Relaxed point defects in GdGaO3 (Pnma)

Each is one defect in a periodic cell, named by the atoms that it adds and removes. Nearby atoms may have rearranged, and its site needn't be the most stable one. Unless it was free, the lattice is the bulk crystal's, which may come from another functional.

One interstitial Ag atom (AgGa12Gd12O36, net moment 1 μB), relaxed in r2SCAN with the lattice free:
61
Lattice="0.0444 -7.7306 -0.1168 -5.6929 -0.0486 -5.2777 5.9361 -15.6553 -10.9485" pbc="T T T"
O 0.515 -17.559 -15.628
Ag 2.281 -16.301 -14.292
Ga 2.915 -19.502 -13.556
Gd 0.526 -13.806 -13.647
Gd -0.346 -17.525 -13.453
O 2.688 -21.25 -12.858
O 1.283 -18.93 -12.555
O 1.039 -16.015 -12.434
O 4.293 -16.389 -12.048
O 4.137 -19.1 -11.95
O -1.675 -15.975 -11.945
O -1.626 -11.33 -11.908
O -0.087 -13.643 -11.38
Gd 2.549 -17.508 -11.083
Ga 5.881 -19.333 -10.94
Ga 0.092 -15.607 -10.861
Gd -2.326 -13.716 -10.865
Ga 0.111 -11.732 -10.863
Gd 3.361 -13.517 -10.556
O 0.235 -17.554 -10.365
O 1.834 -15.196 -9.861
O 1.804 -12.041 -9.785
O 4.853 -19.904 -9.436
O -0.968 -15.257 -9.26
O 4.629 -15.232 -9.346
O -0.951 -12.189 -9.279
O 3.118 -17.538 -8.848
O -2.533 -9.881 -8.551
Ga 2.963 -15.6 -8.294
Gd 0.497 -13.709 -8.325
Ga -2.507 -11.828 -8.257
Ga 2.842 -11.644 -8.135
Ga -2.726 -7.885 -8.06
Gd -0.223 -9.751 -8.022
O 2.81 -13.592 -7.816
O -2.815 -5.939 -7.514
O 1.247 -11.299 -7.094
O -4.421 -8.346 -7.091
O 1.242 -8.214 -7.103
O -4.663 -3.685 -6.87
O -1.557 -11.434 -6.586
O -1.588 -8.294 -6.487
O 0.012 -5.943 -6
Gd -3.118 -9.973 -5.799
Ga 0.167 -11.758 -5.529
Gd 2.608 -9.749 -5.509
Ga 0.157 -7.835 -5.482
Gd -2.388 -5.856 -5.247
O 0.355 -9.795 -5.024
O -4.407 -6.839 -4.739
O 1.973 -12.081 -4.489
O 1.96 -7.476 -4.436
O -3.984 -4.309 -4.294
O -0.906 -4.496 -3.858
O -0.733 -7.443 -3.824
O -2.419 -2.342 -3.517
Gd 0.683 -5.823 -2.92
Gd -0.312 -9.836 -2.827
Ga -1.962 -6.991 -2.354
O -0.692 -6.108 -1.158
Ga -0.045 -7.788 -0.29
